Relaxed crystal structures

Fe4AsTe3 (P-43m), relaxed in r2SCAN:
{"group": "P-43m", "cell": {"a": 5.935}, "sites": [["Fe", "4e", 0.234, 0.234, 0.234], ["As", "1a", 0, 0, 0], ["Te", "3c", 0, 0.5, 0.5]]}

Ta4Fe5Sb4 (P-43m), relaxed in r2SCAN:
{"group": "P-43m", "cell": {"a": 5.977}, "sites": [["Fe", "1a", 0, 0, 0], ["Fe", "3d", 0.5, 0, 0], ["Fe", "1b", 0.5, 0.5, 0.5], ["Ta", "4e", 0.2522, 0.2522, 0.2522], ["Sb", "4e", 0.7456, 0.7456, 0.7456]]}

HfTa3Fe5Sb4 (R3m), relaxed in r2SCAN:
{"group": "R3m", "cell": {"a": 8.498, "c": 10.438}, "sites": [["Fe", "3a", 0, 0, 0], ["Fe", "9b", 0.8298, 0.1702, 0.1687], ["Fe", "3a", 0, 0, 0.5075], ["Hf", "3a", 0, 0, 0.2577], ["Ta", "9b", 0.8316, 0.1684, 0.9186], ["Sb", "3a", 0, 0, 0.7475], ["Sb", "9b", 0.169, 0.831, 0.0884]]}

HfTa6Fe8Sb7 (R3), relaxed in r2SCAN:
{"group": "R3", "cell": {"a": 11.154, "c": 10.361}, "sites": [["Fe", "3a", 0, 0, 0], ["Fe", "3a", 0, 0, 0.5073], ["Fe", "9b", 0.1458, 0.4297, 0.5046], ["Fe", "9b", 0.8574, 0.5758, 0.4987], ["Hf", "3a", 0, 0, 0.26], ["Ta", "9b", 0.1433, 0.4284, 0.2517], ["Ta", "9b", 0.8616, 0.577, 0.2512], ["Sb", "3a", 0, 0, 0.7467], ["Sb", "9b", 0.1382, 0.4221, 0.7542], ["Sb", "9b", 0.8565, 0.5726, 0.7528]]}

HfTa7Fe10Sb8 (R3m), relaxed in r2SCAN:
{"group": "R3m", "cell": {"a": 8.475, "c": 20.785}, "sites": [["Fe", "3a", 0, 0, 0], ["Fe", "3a", 0, 0, 0.5019], ["Fe", "9b", 0.1704, 0.8296, 0.0844], ["Fe", "9b", 0.1664, 0.8336, 0.5854], ["Fe", "3a", 0, 0, 0.2542], ["Fe", "3a", 0, 0, 0.7514], ["Hf", "3a", 0, 0, 0.1288], ["Ta", "3a", 0, 0, 0.6283], ["Ta", "9b", 0.1688, 0.8312, 0.96], ["Ta", "9b", 0.1677, 0.8323, 0.4594], ["Sb", "3a", 0, 0, 0.8741], ["Sb", "3a", 0, 0, 0.3744], ["Sb", "9b", 0.8306, 0.1694, 0.0442], ["Sb", "9b", 0.8307, 0.1693, 0.5446]]}

HfTa4Fe6Sb5 (I-4), relaxed in r2SCAN:
{"group": "I-4", "cell": {"a": 9.423, "c": 6.026}, "sites": [["Fe", "2a", 0, 0, 0], ["Fe", "2b", 0, 0, 0.5], ["Fe", "8g", 0.2109, 0.4047, 0.5063], ["Hf", "2c", 0, 0.5, 0.25], ["Ta", "8g", 0.2015, 0.8986, 0.2517], ["Sb", "2d", 0, 0.5, 0.75], ["Sb", "8g", 0.2047, 0.8975, 0.7382]]}

TiTa4Fe6Sb5 (I-4), relaxed in r2SCAN:
{"group": "I-4", "cell": {"a": 9.372, "c": 5.999}, "sites": [["Fe", "2a", 0, 0, 0], ["Fe", "2b", 0, 0, 0.5], ["Fe", "8g", 0.2083, 0.4052, 0.5039], ["Ti", "2c", 0, 0.5, 0.25], ["Ta", "8g", 0.2017, 0.8993, 0.2534], ["Sb", "2d", 0, 0.5, 0.75], ["Sb", "8g", 0.2079, 0.8982, 0.7405]]}

Ta5Fe6GeSb4 (I-4), relaxed in r2SCAN:
{"group": "I-4", "cell": {"a": 9.348, "c": 5.946}, "sites": [["Fe", "2a", 0, 0, 0], ["Fe", "2b", 0, 0, 0.5], ["Fe", "8g", 0.2013, 0.4056, 0.5032], ["Ta", "2c", 0, 0.5, 0.25], ["Ta", "8g", 0.2103, 0.9013, 0.2529], ["Ge", "2d", 0, 0.5, 0.75], ["Sb", "8g", 0.2049, 0.8986, 0.7421]]}

TiTa4Fe6Sb5 (P1), relaxed in r2SCAN:
{"group": "P1", "cell": {"a": 7.295, "b": 7.302, "c": 5.973, "alpha": 65.7, "beta": 65.83, "gamma": 80.29}, "sites": [["Fe", "1a", 0, 0, 0], ["Fe", "1a", -0.0041, 0.0107, 0.4994], ["Fe", "1a", 0.608, 0.2069, 0.0933], ["Fe", "1a", 0.3914, 0.8043, 0.8979], ["Fe", "1a", 0.2004, 0.3924, 0.7076], ["Fe", "1a", 0.793, 0.6121, 0.2914], ["Ta", "1a", 0.4984, 0.5035, 0.748], ["Ti", "1a", 0.1006, 0.6998, 0.3489], ["Ta", "1a", 0.8944, 0.3118, 0.1543], ["Ta", "1a", 0.6934, 0.9036, 0.9454], ["Ta", "1a", 0.304, 0.1059, 0.5425], ["Sb", "1a", 0.4933, 0.5063, 0.2489], ["Sb", "1a", 0.1006, 0.697, 0.8376], ["Sb", "1a", 0.8986, 0.3174, 0.6387], ["Sb", "1a", 0.6934, 0.9014, 0.4588], ["Sb", "1a", 0.3047, 0.1038, 0.0553]]}

TiTa4Fe6Sb5 (R3m), relaxed in r2SCAN:
{"group": "R3m", "cell": {"a": 4.202, "c": 51.484}, "sites": [["Fe", "3a", 0, 0, 0], ["Fe", "3a", 0, 0, 0.101], ["Fe", "3a", 0, 0, 0.2996], ["Fe", "3a", 0, 0, 0.5002], ["Fe", "3a", 0, 0, 0.701], ["Fe", "3a", 0, 0, 0.8994], ["Ti", "3a", 0, 0, 0.6484], ["Ta", "3a", 0, 0, 0.0515], ["Ta", "3a", 0, 0, 0.2498], ["Ta", "3a", 0, 0, 0.4509], ["Ta", "3a", 0, 0, 0.8502], ["Sb", "3a", 0, 0, 0.1506], ["Sb", "3a", 0, 0, 0.3509], ["Sb", "3a", 0, 0, 0.5499], ["Sb", "3a", 0, 0, 0.751], ["Sb", "3a", 0, 0, 0.9488]]}

Ta5Fe6GeSb4 (P1), relaxed in r2SCAN:
{"group": "P1", "cell": {"a": 7.263, "b": 7.225, "c": 5.945, "alpha": 66.05, "beta": 65.83, "gamma": 80.21}, "sites": [["Fe", "1a", 0, 0, 0], ["Fe", "1a", -0.0018, 0.007, 0.5053], ["Fe", "1a", 0.6067, 0.2099, 0.0978], ["Fe", "1a", 0.3845, 0.8049, 0.9078], ["Fe", "1a", 0.195, 0.4036, 0.7124], ["Fe", "1a", 0.7964, 0.6178, 0.2946], ["Ta", "1a", 0.4874, 0.5134, 0.7562], ["Ta", "1a", 0.0975, 0.7027, 0.3636], ["Ta", "1a", 0.9, 0.3238, 0.149], ["Ta", "1a", 0.6973, 0.9012, 0.9495], ["Ta", "1a", 0.2987, 0.103, 0.5497], ["Sb", "1a", 0.494, 0.5061, 0.2568], ["Ge", "1a", 0.0982, 0.7019, 0.8485], ["Sb", "1a", 0.8914, 0.3176, 0.6458], ["Sb", "1a", 0.6903, 0.909, 0.4627], ["Sb", "1a", 0.306, 0.1098, 0.0549]]}

Ta5Fe6GeSb4 (R3m), relaxed in r2SCAN:
{"group": "R3m", "cell": {"a": 4.171, "c": 51.521}, "sites": [["Fe", "3a", 0, 0, 0], ["Fe", "3a", 0, 0, 0.099], ["Fe", "3a", 0, 0, 0.2993], ["Fe", "3a", 0, 0, 0.4986], ["Fe", "3a", 0, 0, 0.6979], ["Fe", "3a", 0, 0, 0.8984], ["Ta", "3a", 0, 0, 0.6491], ["Ta", "3a", 0, 0, 0.0487], ["Ta", "3a", 0, 0, 0.2485], ["Ta", "3a", 0, 0, 0.4486], ["Ta", "3a", 0, 0, 0.8484], ["Sb", "3a", 0, 0, 0.1485], ["Ge", "3a", 0, 0, 0.3504], ["Sb", "3a", 0, 0, 0.5483], ["Sb", "3a", 0, 0, 0.7484], ["Sb", "3a", 0, 0, 0.9476]]}
